Relaxed point defects in MgIn2GeN4 (I-42m)

Each is one defect in a periodic cell, named by the atoms that it adds and removes. Nearby atoms may have rearranged, and its site needn't be the most stable one. Unless it was free, the lattice is the bulk crystal's, which may come from another functional.

One interstitial N atom (Ge8In16Mg8N33, charge -3), loosely relaxed in r2SCAN:
65
Lattice="-9.6757 0 0 0 -9.6757 0 -4.8378 -4.8378 9.2946" pbc="T T T"
Mg -4.833 -4.844 0.249
N -3.354 -6.323 0.937
N -6.317 -3.359 0.938
N -1.204 -8.471 1.025
N -6.126 -8.357 1.019
N -8.355 -6.13 1.018
N -1.316 -3.548 1.018
N -3.543 -1.32 1.017
N -8.465 -1.21 1.021
In -7.236 -9.674 2.306
In -2.435 -9.682 2.307
In -9.669 -7.24 2.306
In -9.676 -2.438 2.306
In -4.887 -7.118 2.362
In -7.115 -4.89 2.362
N -4.838 -4.84 2.356
In -2.558 -4.789 2.359
In -4.786 -2.56 2.359
N -10.758 -10.765 3.591
N -5.933 -10.81 3.586
N -8.585 -8.591 3.591
N -3.737 -8.548 3.585
N -10.802 -5.936 3.584
N -8.541 -3.741 3.587
N -6.182 -6.194 3.97
N -3.479 -3.491 3.961
Ge -4.834 -4.839 4.384
Ge -4.837 -9.677 4.632
Mg -2.407 -7.266 4.602
Ge -9.674 -4.837 4.633
Mg -7.264 -2.409 4.607
Ge -9.673 -9.676 4.654
Mg -11.931 -11.931 4.788
Mg -7.42 -7.421 4.79
N -3.711 -5.96 5.557
N -5.953 -3.719 5.558
N -8.555 -10.795 5.694
N -3.665 -10.682 5.715
N -6.007 -8.672 5.717
N -10.792 -8.557 5.692
N -8.671 -6.01 5.716
N -10.68 -3.668 5.718
In -4.791 -12.122 6.804
In -4.877 -7.233 6.802
In -7.226 -4.884 6.801
In -12.117 -4.798 6.806
In -9.606 -12.089 7.062
In -7.26 -9.745 7.063
In -12.085 -9.61 7.06
In -9.739 -7.266 7.062
N -8.289 -13.317 8.199
N -13.197 -13.204 8.18
N -6.035 -11.062 8.202
N -13.307 -8.296 8.202
N -6.145 -6.154 8.178
N -11.053 -6.043 8.205
N -10.949 -10.955 8.299
N -8.395 -8.402 8.3
Ge -7.134 -12.219 9.237
Ge -12.212 -7.138 9.236
Mg -4.836 -4.839 9.201
Ge -12.101 -12.104 9.273
Mg -4.836 -9.677 9.276
Ge -7.245 -7.249 9.272
Mg -9.672 -4.838 9.278

One interstitial N atom (Ge8In16Mg8N33, charge +2, atomic moments summing to 0.7 μB), loosely relaxed in r2SCAN:
65
Lattice="-9.6757 0 0 0 -9.6757 0 -4.8378 -4.8378 9.2946" pbc="T T T"
Mg -0.036 -9.675 0.014
Ge -7.279 -7.234 0.012
Mg -4.878 -4.833 0.013
Ge -7.255 -2.379 0.021
Ge -2.435 -2.404 0.012
Mg -4.897 -0.019 0.032
Mg -9.505 -4.628 0.156
Ge -2.685 -7.478 0.272
N -6.178 -8.368 1.041
N -6.153 -3.521 1.038
N -8.397 -1.276 1.035
N -3.571 -1.303 1.037
N -1.351 -8.426 1.113
N -8.387 -6.122 1.054
N -3.63 -6.146 1.115
N -1.322 -3.512 1.055
In -7.289 -9.668 2.34
In -9.697 -7.235 2.347
In -7.262 -4.804 2.34
In -2.43 -4.821 2.348
In -9.674 -2.391 2.339
In -4.866 -2.417 2.341
In -2.474 -9.748 2.395
In -4.944 -7.272 2.399
N -10.796 -10.799 3.624
N -5.983 -10.787 3.628
N -8.576 -8.538 3.637
N -3.738 -8.542 3.62
N -10.812 -5.942 3.628
N -5.994 -5.923 3.63
N -8.575 -3.704 3.622
N -3.734 -3.705 3.637
Mg -7.286 -12.082 4.644
Ge -4.859 -9.659 4.622
Ge -9.728 -9.647 4.635
Mg -7.302 -7.176 4.615
Mg -2.441 -7.236 4.646
Ge -4.848 -4.847 4.639
Mg -12.052 -2.424 4.611
Ge -9.694 -4.818 4.655
N -3.675 -10.749 5.621
N -5.948 -8.476 5.622
N -8.601 -10.796 5.667
N -10.814 -8.532 5.685
N -8.58 -5.93 5.699
N -3.734 -5.935 5.689
N -10.808 -3.705 5.696
N -5.999 -3.721 5.668
In -4.609 -12.25 6.706
In -7.446 -9.415 6.707
In -9.717 -12.072 6.983
In -12.1 -9.647 6.98
In -9.718 -7.217 6.981
In -4.841 -7.228 6.983
In -12.088 -4.847 6.982
In -7.267 -4.845 6.986
N -5.813 -10.629 7.852
N -13.253 -13.198 8.273
N -8.417 -13.221 8.271
N -11.003 -10.962 8.27
N -8.392 -8.384 8.272
N -13.188 -8.319 8.255
N -10.983 -6.113 8.28
N -6.156 -6.134 8.271
N -6.174 -10.966 8.944

One interstitial N atom (Ge8In16Mg8N33, charge -2, atomic moments summing to 0.7 μB), relaxed in r2SCAN:
65
Lattice="-9.6757 0 0 0 -9.6757 0 -4.8378 -4.8378 9.2946" pbc="T T T"
Mg -4.836 -4.84 0.241
N -6.127 -8.367 1.012
N -1.226 -8.449 1.022
N -3.387 -6.288 0.96
N -8.364 -6.132 1.009
N -1.307 -3.548 1.012
N -6.283 -3.392 0.952
N -3.542 -1.309 1.008
N -8.445 -1.231 1.019
In -7.243 -9.673 2.303
In -2.428 -9.684 2.304
In -9.666 -7.247 2.304
In -7.171 -4.87 2.347
In -2.499 -4.81 2.349
In -4.806 -2.504 2.345
In -9.678 -2.432 2.304
In -4.865 -7.176 2.35
N -4.845 -4.834 2.49
N -10.756 -10.763 3.586
N -5.941 -10.802 3.593
N -8.587 -8.594 3.585
N -3.726 -8.558 3.596
N -10.792 -5.948 3.594
N -8.548 -3.733 3.595
N -3.468 -3.483 3.846
N -6.19 -6.207 3.851
Ge -4.834 -4.839 4.426
Ge -9.673 -9.677 4.649
Ge -4.836 -9.679 4.639
Mg -2.404 -7.269 4.61
Ge -9.672 -4.839 4.639
Mg -7.265 -2.408 4.612
Mg -11.935 -11.936 4.759
Mg -7.416 -7.417 4.759
N -3.722 -5.951 5.56
N -5.944 -3.73 5.563
N -8.555 -10.794 5.692
N -3.676 -10.713 5.712
N -10.79 -8.56 5.69
N -5.998 -8.643 5.709
N -8.637 -5.999 5.711
N -10.708 -3.677 5.708
In -4.806 -12.12 6.843
In -4.866 -7.234 6.837
In -7.229 -4.87 6.842
In -12.114 -4.81 6.838
In -9.623 -12.084 7.046
In -7.265 -9.727 7.047
In -12.08 -9.628 7.046
In -9.722 -7.27 7.047
N -8.305 -13.291 8.207
N -13.2 -13.21 8.192
N -6.06 -11.045 8.209
N -13.285 -8.309 8.205
N -11.041 -6.066 8.207
N -6.14 -6.15 8.192
N -10.949 -10.956 8.305
N -8.394 -8.402 8.305
Ge -7.158 -12.193 9.245
Ge -12.19 -7.161 9.241
Mg -4.835 -4.839 9.223
Ge -12.1 -12.104 9.275
Mg -4.835 -9.676 9.266
Ge -7.245 -7.25 9.275
Mg -9.674 -4.838 9.266

One interstitial Mg atom (Ge8In16Mg9N32, charge +2), loosely relaxed in r2SCAN:
65
Lattice="-9.6757 0 0 0 -9.6757 0 -4.8378 -4.8378 9.2946" pbc="T T T"
Mg -9.658 -9.668 0.006
Mg -4.878 -9.669 0.006
Ge -2.429 -7.388 0.008
Ge -7.268 -7.279 0.007
Mg -9.473 -4.834 0.006
Mg -5.06 -4.826 0.003
Mg -2.427 -4.833 0.007
Ge -7.268 -2.383 0.006
Ge -2.432 -2.279 0.008
N -6.138 -8.367 1.046
N -1.287 -8.398 1.048
N -8.396 -1.297 1.045
N -3.574 -1.266 1.046
N -8.353 -6.161 1.065
N -3.501 -6.103 1.052
N -1.357 -3.562 1.055
N -6.182 -3.502 1.065
In -7.267 -9.67 2.333
In -2.43 -9.671 2.343
In -9.676 -7.259 2.339
In -4.853 -7.244 2.338
In -9.677 -2.422 2.34
In -4.858 -2.406 2.34
In -7.266 -4.832 2.352
In -2.429 -4.831 2.638
N -10.823 -10.809 3.601
N -5.966 -10.781 3.627
N -8.566 -8.561 3.625
N -3.708 -8.534 3.601
N -5.948 -5.929 3.614
N -8.582 -3.74 3.616
N -10.764 -6.011 3.694
N -3.769 -3.657 3.696
Ge -9.712 -9.679 4.616
Ge -4.824 -9.657 4.616
Mg -7.268 -7.218 4.613
Mg -7.27 -2.444 4.614
Mg -12.106 -12.056 4.694
Mg -12.107 -7.28 4.694
Ge -9.663 -4.843 4.692
Ge -4.875 -4.822 4.692
N -8.609 -10.844 5.616
N -5.927 -8.491 5.613
N -3.747 -10.762 5.693
N -10.789 -8.575 5.691
N -8.549 -5.968 5.707
N -3.733 -5.941 5.687
N -10.803 -3.721 5.683
N -5.988 -3.696 5.706
In -7.266 -9.669 6.671
In -9.695 -12.096 6.972
In -4.841 -12.082 6.967
In -12.105 -9.67 6.955
In -9.694 -7.258 6.966
In -4.84 -7.244 6.973
In -12.104 -4.832 6.975
In -7.266 -4.833 6.965
N -11.017 -10.998 8.246
N -13.19 -8.344 8.246
N -13.232 -13.206 8.262
N -8.408 -13.238 8.262
N -6.191 -10.941 8.255
N -8.341 -8.401 8.255
N -10.974 -6.136 8.262
N -6.125 -6.105 8.265

One interstitial Ge atom (Ge9In16Mg8N32, charge +4), loosely relaxed in r2SCAN:
65
Lattice="-9.6757 0 0 0 -9.6757 0 -4.8378 -4.8378 9.2946" pbc="T T T"
Mg -9.402 -4.832 0.002
N -6.119 -8.363 1.034
N -1.269 -8.413 1.043
N -3.428 -6.055 0.993
N -1.409 -3.625 0.994
N -8.394 -1.313 1.033
N -3.571 -1.264 1.041
N -8.339 -6.173 1.059
N -6.175 -3.502 1.059
In -7.256 -9.676 2.319
In -2.419 -9.678 2.342
In -9.652 -7.273 2.331
In -7.254 -4.84 2.341
In -4.86 -2.406 2.331
In -4.881 -7.256 2.361
In -9.629 -2.42 2.362
In -2.419 -4.838 2.757
N -10.821 -10.832 3.577
N -5.957 -10.778 3.619
N -8.552 -8.577 3.619
N -3.688 -8.524 3.577
N -5.933 -5.914 3.607
N -8.577 -3.769 3.606
N -10.737 -6.045 3.698
N -3.775 -3.636 3.698
Ge -9.705 -9.697 4.589
Ge -4.809 -9.652 4.59
Mg -7.259 -7.212 4.591
Mg -7.257 -2.463 4.59
Mg -12.097 -12.049 4.696
Mg -12.096 -7.3 4.697
Ge -9.649 -4.862 4.698
Ge -4.868 -4.815 4.698
N -8.614 -10.878 5.589
N -5.901 -8.472 5.587
N -3.743 -10.746 5.683
N -10.773 -8.604 5.68
N -8.532 -5.992 5.712
N -3.717 -5.937 5.67
N -10.798 -3.738 5.667
N -5.985 -3.684 5.71
In -7.257 -9.677 6.53
In -4.794 -12.093 6.929
In -12.093 -9.676 6.948
In -9.721 -7.262 6.929
In -7.256 -4.839 6.944
In -9.7 -12.108 6.955
In -4.814 -7.243 6.955
In -12.095 -4.838 6.968
N -8.408 -13.254 8.243
N -11.011 -11.013 8.23
N -13.176 -8.342 8.228
N -6.103 -6.101 8.245
N -13.232 -13.204 8.256
N -6.248 -10.892 8.29
N -8.262 -8.461 8.29
N -10.955 -6.15 8.255
Ge -7.258 -12.31 9.289
Ge -12.096 -12.121 9.292
Mg -9.951 -9.677 9.292
Ge -7.257 -9.678 9.29
Ge -12.095 -7.23 9.29
Ge -7.257 -7.043 9.288
Mg -14.475 -4.838 9.291
Mg -9.716 -4.837 9.29

One interstitial Ge atom (Ge9In16Mg8N32, charge +2), loosely relaxed in r2SCAN:
65
Lattice="-9.6757 0 0 0 -9.6757 0 -4.8378 -4.8378 9.2946" pbc="T T T"
Mg -9.678 -9.684 0.027
Ge -2.37 -7.291 0.013
Ge -7.28 -2.38 0.016
Ge -2.442 -2.448 0.024
Mg -4.833 -9.68 0.093
Ge -7.276 -7.281 0.103
Mg -9.672 -4.841 0.093
Ge -5.299 -5.305 0.688
N -6.131 -8.385 1.095
N -1.286 -8.404 1.056
N -3.49 -6.179 1.055
N -8.375 -6.136 1.101
N -1.327 -3.552 1.062
N -6.179 -3.5 1.074
N -8.394 -1.291 1.055
N -3.549 -1.338 1.065
In -2.414 -9.699 2.322
In -9.694 -2.415 2.32
In -7.274 -9.694 2.352
In -9.69 -7.28 2.352
In -2.424 -4.84 2.367
In -4.838 -2.43 2.375
In -4.872 -7.279 2.47
In -7.286 -4.872 2.484
N -5.979 -10.802 3.649
N -10.794 -5.98 3.644
N -3.733 -3.742 3.65
N -10.797 -10.803 3.651
N -8.565 -8.572 3.664
N -3.67 -8.582 3.653
N -8.583 -3.669 3.662
N -5.987 -5.987 3.785
Ge -9.685 -9.689 4.643
Ge -4.826 -9.696 4.637
Ge -9.695 -4.829 4.64
Mg -7.274 -12.066 4.719
Mg -12.066 -7.273 4.713
Mg -7.282 -7.291 4.728
Ge -4.839 -4.843 4.711
Mg -2.427 -2.434 4.656
N -3.741 -10.839 5.671
N -5.89 -8.547 5.673
N -3.699 -5.957 5.724
N -8.54 -5.896 5.669
N -10.838 -3.75 5.679
N -5.954 -3.704 5.722
N -8.609 -10.738 5.875
N -10.731 -8.612 5.872
In -9.656 -12.318 6.984
In -4.818 -12.13 7.002
In -12.312 -9.658 6.978
In -7.015 -9.675 7.008
In -4.844 -7.218 6.999
In -9.665 -7.023 7.006
In -7.211 -4.85 6.997
In -12.125 -4.827 7.009
Mg -9.638 -9.644 7.342
N -8.349 -8.357 8.167
N -8.348 -13.264 8.32
N -13.187 -13.193 8.312
N -6.07 -11.007 8.318
N -10.942 -10.948 8.255
N -13.253 -8.358 8.322
N -6.149 -6.158 8.304
N -10.992 -6.08 8.319

One interstitial Ge atom (Ge9In16Mg8N32, charge +3, atomic moments summing to 0.7 μB), loosely relaxed in r2SCAN:
65
Lattice="-9.6757 0 0 0 -9.6757 0 -4.8378 -4.8378 9.2946" pbc="T T T"
Ge -2.435 -7.259 0.029
Ge -7.252 -2.443 0.032
Mg -9.682 -9.686 0.062
Mg -4.845 -9.689 0.1
Ge -7.231 -7.237 0.096
Mg -9.683 -4.851 0.101
Ge -2.457 -2.463 0.095
Ge -4.846 -4.849 0.264
N -1.341 -8.352 1.073
N -6.105 -8.346 1.083
N -8.338 -6.109 1.083
N -3.629 -6.065 1.089
N -6.061 -3.633 1.1
N -1.35 -3.59 1.082
N -3.586 -1.357 1.083
N -8.347 -1.346 1.074
In -7.245 -9.683 2.327
In -2.444 -9.695 2.324
In -9.676 -7.249 2.326
In -9.686 -2.45 2.325
In -4.865 -7.28 2.455
In -7.276 -4.87 2.459
In -2.414 -4.829 2.457
In -4.825 -2.418 2.46
N -10.813 -10.821 3.605
N -8.549 -8.556 3.607
N -5.995 -10.793 3.664
N -3.694 -8.583 3.66
N -10.787 -6 3.661
N -5.96 -5.968 3.706
N -8.576 -3.699 3.663
N -3.726 -3.734 3.708
Ge -9.682 -9.688 4.528
Mg -12.094 -12.1 4.693
Mg -7.275 -12.096 4.703
Ge -4.843 -9.686 4.659
Mg -12.092 -7.279 4.703
Mg -7.268 -7.274 4.693
Ge -4.845 -4.85 4.728
Ge -9.683 -4.849 4.659
N -3.763 -10.839 5.701
N -5.921 -8.534 5.701
N -3.721 -5.974 5.749
N -8.53 -5.929 5.701
N -10.835 -3.771 5.701
N -5.97 -3.725 5.744
N -8.603 -10.766 5.782
N -10.761 -8.609 5.78
In -9.649 -12.332 6.992
In -4.835 -12.144 7.031
In -12.327 -9.651 6.991
In -7.037 -9.721 6.991
In -4.854 -7.231 7.036
In -9.72 -7.043 6.989
In -7.226 -4.858 7.033
In -12.138 -4.841 7.035
Mg -9.683 -9.687 7.063
N -13.165 -13.171 8.336
N -10.826 -10.832 8.336
N -8.538 -8.545 8.336
N -6.198 -6.203 8.337
N -8.369 -13.258 8.352
N -6.111 -11.002 8.35
N -13.252 -8.377 8.354
N -10.994 -6.119 8.352

One interstitial In atom (Ge8In17Mg8N32, charge +3), loosely relaxed in r2SCAN:
65
Lattice="-9.6757 0 0 0 -9.6757 0 -4.8378 -4.8378 9.2946" pbc="T T T"
Mg -9.675 -9.675 0.047
Mg -4.836 -9.677 0.094
Ge -2.392 -7.283 0.054
Ge -7.233 -7.236 0.058
Mg -9.673 -4.839 0.093
Ge -7.28 -2.396 0.057
Ge -2.439 -2.442 0.06
In -4.833 -4.84 0.43
N -1.285 -8.389 1.073
N -6.108 -8.338 1.076
N -8.332 -6.11 1.076
N -1.336 -3.567 1.077
N -8.387 -1.287 1.07
N -3.565 -1.342 1.076
N -3.46 -6.214 1.21
N -6.207 -3.467 1.212
In -7.255 -9.663 2.33
In -2.414 -9.694 2.329
In -9.656 -7.26 2.329
In -9.686 -2.419 2.329
In -4.838 -7.321 2.468
In -7.315 -4.844 2.471
In -2.355 -4.835 2.468
In -4.828 -2.361 2.471
N -10.801 -10.809 3.638
N -8.542 -8.55 3.639
N -6 -10.757 3.681
N -3.667 -8.602 3.679
N -10.749 -6.008 3.679
N -5.948 -5.957 3.665
N -8.595 -3.675 3.682
N -3.718 -3.728 3.667
Ge -9.674 -9.677 4.573
Mg -12.093 -12.095 4.694
Mg -7.278 -12.073 4.707
Ge -4.836 -9.676 4.672
Mg -12.07 -7.281 4.706
Mg -7.256 -7.257 4.695
Ge -9.676 -4.839 4.672
Ge -4.837 -4.84 4.697
N -3.766 -10.835 5.704
N -5.905 -8.516 5.703
N -3.713 -5.962 5.721
N -8.516 -5.908 5.704
N -10.834 -3.768 5.704
N -5.958 -3.717 5.719
N -8.596 -10.752 5.815
N -10.747 -8.603 5.817
In -9.651 -12.324 6.995
In -4.833 -12.142 7.025
In -12.321 -9.657 6.996
In -7.024 -9.699 6.996
In -4.836 -7.213 7.027
In -9.694 -7.03 6.997
In -12.137 -4.839 7.027
In -7.207 -4.842 7.026
Mg -9.67 -9.681 7.137
N -10.912 -10.916 8.243
N -8.432 -8.437 8.242
N -8.349 -13.251 8.345
N -13.178 -13.186 8.325
N -6.099 -11.003 8.346
N -13.244 -8.355 8.347
N -6.165 -6.173 8.326
N -10.995 -6.107 8.348

One interstitial In atom (Ge8In17Mg8N32, charge +1), loosely relaxed in r2SCAN:
65
Lattice="-9.6757 0 0 0 -9.6757 0 -4.8378 -4.8378 9.2946" pbc="T T T"
Mg -9.654 -9.672 0.008
Mg -4.882 -9.662 0.004
N -3.832 -6.365 0.71
In -2.436 -4.815 0.658
N -1.032 -3.287 0.701
N -6.16 -8.366 1.05
N -1.338 -8.395 1.012
N -8.38 -6.135 1.014
N -6.162 -3.526 1.008
N -8.378 -1.3 1.043
N -3.517 -1.258 1
In -7.27 -9.671 2.308
In -2.429 -9.669 2.347
In -9.724 -7.231 2.298
In -4.858 -7.239 2.349
In -7.268 -4.83 2.314
In -9.683 -2.429 2.345
In -4.812 -2.425 2.277
In -2.444 -4.9 3.262
N -10.809 -10.795 3.624
N -5.951 -10.786 3.56
N -8.579 -8.556 3.568
N -3.721 -8.549 3.629
N -5.972 -5.91 3.628
N -8.564 -3.752 3.624
N -3.859 -3.519 3.849
N -10.657 -6.183 3.916
Ge -9.661 -9.672 4.621
Ge -4.871 -9.677 4.617
Mg -7.275 -7.266 4.598
Mg -7.26 -2.394 4.591
Mg -12.114 -11.974 4.745
Ge -9.576 -4.891 4.736
Ge -4.96 -4.758 4.723
Mg -12.089 -7.402 4.781
N -8.56 -10.818 5.638
N -5.97 -8.529 5.635
N -3.721 -5.906 5.602
N -10.806 -3.746 5.619
N -3.799 -10.746 5.722
N -10.731 -8.626 5.744
N -8.482 -6.026 5.724
N -6.03 -3.61 5.717
In -9.7 -12.101 6.928
In -12.114 -9.682 6.926
In -7.267 -9.67 6.851
In -4.835 -7.231 6.917
In -7.261 -4.813 6.893
In -4.861 -12.069 7.013
In -9.673 -7.258 6.991
In -12.105 -4.826 6.961
N -8.461 -13.334 8.146
N -13.132 -8.296 8.149
N -6.066 -5.988 8.13
N -11.088 -11.047 8.158
N -10.966 -6.114 8.25
N -13.245 -13.226 8.257
N -6.239 -10.948 8.334
N -8.292 -8.386 8.325
Ge -7.367 -12.302 9.205
Mg -9.936 -9.719 9.175
Mg -14.285 -9.614 9.185
Ge -7.166 -7.02 9.186
Ge -12.115 -12.129 9.29
Ge -12.101 -7.21 9.28

One interstitial In atom (Ge8In17Mg8N32, charge +2, atomic moments summing to 0.7 μB), loosely relaxed in r2SCAN:
65
Lattice="-9.6757 0 0 0 -9.6757 0 -4.8378 -4.8378 9.2946" pbc="T T T"
N -3.8 -6.336 0.791
N -1.072 -3.322 0.802
In -2.434 -4.83 0.914
N -1.353 -8.409 0.969
N -8.369 -6.126 0.962
N -6.169 -3.538 0.96
N -8.386 -1.312 1.049
N -3.51 -1.245 0.964
N -6.149 -8.354 1.051
In -9.694 -7.266 2.21
In -4.844 -2.393 2.2
In -7.268 -9.671 2.296
In -2.43 -9.669 2.322
In -7.266 -4.832 2.272
In -4.868 -7.248 2.388
In -9.665 -2.417 2.391
N -5.949 -10.79 3.541
N -8.582 -8.551 3.543
N -10.812 -10.773 3.63
N -3.72 -8.569 3.633
N -6.009 -5.911 3.625
In -2.414 -4.843 3.626
N -8.52 -3.756 3.626
N -10.595 -6.207 3.82
N -3.922 -3.485 3.776
Mg -7.237 -12.058 4.597
Ge -9.651 -9.654 4.618
Ge -4.886 -9.685 4.617
Mg -7.297 -7.279 4.599
Mg -2.497 -11.895 4.715
Mg -12.04 -7.453 4.731
Ge -9.503 -4.933 4.701
Ge -5.023 -4.728 4.688
N -3.687 -5.861 5.512
N -10.849 -3.801 5.509
N -8.545 -10.803 5.627
N -5.991 -8.538 5.627
N -3.822 -10.732 5.753
N -10.713 -8.619 5.761
N -8.48 -6.041 5.762
N -6.036 -3.61 5.751
In -9.715 -12.113 6.84
In -4.821 -7.226 6.84
In -12.109 -9.674 6.941
In -7.27 -9.669 6.901
In -7.257 -4.823 6.939
In -9.662 -7.277 7.042
In -12.106 -4.831 6.976
In -4.873 -12.057 7.052
N -8.48 -13.289 8.126
N -11.052 -11.066 8.128
N -13.163 -8.281 8.128
N -6.05 -6.049 8.127
N -13.238 -13.235 8.258
N -10.973 -6.109 8.255
N -6.241 -10.923 8.377
N -8.293 -8.415 8.377
Ge -7.375 -12.27 9.195
Mg -9.897 -9.738 9.161
Mg -14.322 -9.598 9.172
Ge -7.164 -7.063 9.193
Mg -9.718 -14.477 9.284
Ge -12.092 -12.129 9.269
Ge -12.122 -7.213 9.265
Mg -14.495 -4.86 9.29

N in place of one Mg atom (Ge8In16Mg7N33, charge +1), loosely relaxed in r2SCAN:
64
Lattice="-9.6757 0 0 0 -9.6757 0 -4.8378 -4.8378 9.2946" pbc="T T T"
Mg -4.854 -4.82 0.002
Ge -7.223 -2.452 0.017
N -0.321 -9.352 0.249
N -0.963 -8.711 0.963
N -6.132 -8.352 1.02
N -8.374 -6.117 1.021
N -6.095 -3.581 1.041
N -1.322 -3.543 1.021
N -3.56 -1.303 1.022
N -3.527 -6.148 1.068
N -8.244 -1.432 1.147
In -7.253 -9.678 2.282
In -4.867 -7.27 2.337
In -7.241 -4.806 2.342
In -2.406 -4.808 2.338
In -9.673 -2.421 2.283
In -4.872 -2.437 2.344
In -2.538 -9.877 2.478
In -9.48 -7.143 2.472
N -10.773 -10.836 3.64
N -5.942 -10.77 3.614
N -8.515 -8.578 3.638
N -3.697 -8.537 3.599
N -10.813 -5.979 3.598
N -5.949 -5.957 3.616
N -8.58 -3.733 3.613
N -3.718 -3.726 3.618
Mg -7.266 -2.409 4.612
Ge -9.675 -9.675 4.656
Ge -4.832 -9.672 4.654
Mg -12.098 -7.252 4.666
Mg -7.206 -7.245 4.689
Ge -9.677 -4.845 4.654
Ge -4.832 -4.844 4.658
Mg -12.105 -2.47 4.692
N -8.551 -10.799 5.669
N -3.706 -10.782 5.661
N -10.793 -8.556 5.664
N -5.901 -8.531 5.683
N -8.567 -5.97 5.662
N -3.718 -5.958 5.692
N -10.817 -3.776 5.683
N -5.967 -3.708 5.653
In -9.747 -12.086 6.897
In -4.832 -12.111 6.936
In -7.264 -9.604 6.896
In -7.239 -4.843 6.938
In -12.088 -9.675 6.966
In -9.673 -7.262 6.967
In -4.811 -7.215 7.04
In -12.134 -4.865 7.038
N -13.09 -13.049 8.141
N -6.299 -6.256 8.148
N -8.395 -13.213 8.229
N -6.137 -10.955 8.229
N -10.914 -10.933 8.262
N -13.19 -8.392 8.272
N -8.415 -8.436 8.262
N -10.958 -6.161 8.273
Ge -7.501 -11.85 9.032
Ge -12.054 -12.051 9.268
Mg -4.837 -9.65 9.29
Ge -7.299 -7.296 9.27
Mg -9.701 -4.838 9.291

N in place of one Mg atom (Ge8In16Mg7N33, charge +3), loosely relaxed in r2SCAN:
64
Lattice="-9.6757 0 0 0 -9.6757 0 -4.8378 -4.8378 9.2946" pbc="T T T"
Mg -0.027 -4.861 0.006
Ge -7.25 -2.446 0.043
Mg -4.864 -0.018 0.005
Ge -2.456 -7.247 0.051
Ge -7.125 -7.123 0.221
Ge -2.696 -2.688 0.278
N -3.601 -6.098 1.016
N -6.111 -3.592 1.025
N -6.145 -8.399 1.064
N -1.421 -8.282 1.132
N -8.412 -6.153 1.06
N -1.325 -3.57 1.062
N -8.28 -1.397 1.116
N -3.575 -1.317 1.061
In -7.323 -9.689 2.334
In -2.386 -9.685 2.317
In -9.703 -7.328 2.333
In -9.687 -2.368 2.3
In -4.801 -7.262 2.363
In -2.442 -4.927 2.395
In -7.267 -4.812 2.362
In -4.928 -2.441 2.399
N -10.809 -10.81 3.631
N -3.725 -8.588 3.625
N -5.976 -5.979 3.615
N -8.594 -3.72 3.608
N -3.726 -3.728 3.622
N -5.987 -10.773 3.65
N -8.566 -8.563 3.653
N -10.778 -5.985 3.652
Mg -7.333 -12.058 4.592
Ge -4.853 -9.668 4.639
Mg -12.063 -7.328 4.594
Mg -7.271 -7.264 4.647
Ge -4.855 -4.854 4.611
Ge -9.674 -4.838 4.629
Mg -2.428 -2.42 4.631
Ge -9.694 -9.69 4.656
N -3.72 -5.977 5.63
N -5.983 -3.719 5.631
N -8.582 -10.802 5.707
N -3.721 -10.796 5.68
N -10.806 -8.582 5.708
N -5.983 -8.548 5.714
N -8.553 -5.967 5.707
N -10.795 -3.704 5.675
In -5.004 -11.975 6.828
In -11.963 -5.002 6.815
In -4.689 -7.364 6.872
In -7.37 -4.683 6.87
In -9.689 -12.103 6.975
In -12.116 -9.685 6.973
In -7.274 -9.697 6.967
In -9.695 -7.269 6.959
N -11.042 -11.037 8.242
N -8.394 -8.39 8.24
N -13.503 -13.506 8.266
N -8.399 -13.225 8.295
N -6.162 -10.991 8.278
N -13.23 -8.4 8.297
N -10.982 -6.157 8.27
N -5.473 -5.512 8.351
N -4.655 -4.687 8.419
Mg -9.728 -9.71 9.286

N in place of one Mg atom (Ge8In16Mg7N33, charge -1), loosely relaxed in r2SCAN:
64
Lattice="-9.6757 0 0 0 -9.6757 0 -4.8378 -4.8378 9.2946" pbc="T T T"
Mg -4.833 -9.668 0.001
Ge -7.207 -7.206 0.001
Mg -4.824 -4.863 0.02
Mg -0.003 -4.841 0.001
Ge -7.195 -2.482 0.043
N -1.284 -8.35 0.736
N -6.12 -8.357 1.039
N -1.318 -3.563 1.039
N -3.518 -1.29 1.045
N -8.384 -6.146 1.057
N -3.533 -6.144 1.084
N -6.062 -3.615 1.063
N -8.202 -1.478 1.173
In -7.254 -9.693 2.283
In -2.37 -9.709 2.348
In -9.662 -2.427 2.282
In -4.834 -2.423 2.342
In -9.636 -7.294 2.364
In -4.84 -7.274 2.353
In -7.254 -4.831 2.354
In -2.403 -4.839 2.353
N -10.774 -10.832 3.624
N -5.931 -10.786 3.62
N -8.514 -8.577 3.629
N -3.68 -8.563 3.603
N -10.789 -5.988 3.613
N -5.94 -5.964 3.63
N -8.573 -3.74 3.631
N -3.708 -3.733 3.629
Ge -9.666 -9.685 4.643
Mg -7.254 -2.42 4.622
Ge -4.811 -9.688 4.654
Mg -12.085 -7.263 4.663
Mg -7.224 -7.245 4.679
Ge -9.67 -4.86 4.67
Ge -4.827 -4.845 4.669
Mg -12.101 -2.449 4.676
N -8.55 -10.803 5.664
N -3.714 -10.809 5.688
N -10.783 -8.566 5.672
N -5.901 -8.54 5.667
N -8.542 -5.954 5.695
N -3.709 -5.964 5.708
N -10.823 -3.771 5.687
N -5.958 -3.715 5.657
In -9.722 -12.099 6.918
In -7.26 -9.618 6.911
In -4.863 -12.137 7.011
In -12.084 -9.694 6.969
In -9.659 -7.259 6.973
In -4.802 -7.247 7.043
In -7.193 -4.818 7.026
In -12.13 -4.862 7.064
N -6.322 -6.346 8.122
N -8.42 -13.184 8.226
N -13.068 -13.041 8.172
N -6.168 -10.914 8.217
N -10.911 -10.933 8.27
N -8.436 -8.453 8.273
N -13.176 -8.412 8.288
N -10.946 -6.168 8.29
N -5.445 -13.874 9.184
Ge -7.373 -11.965 9.171
Ge -7.305 -7.321 9.286
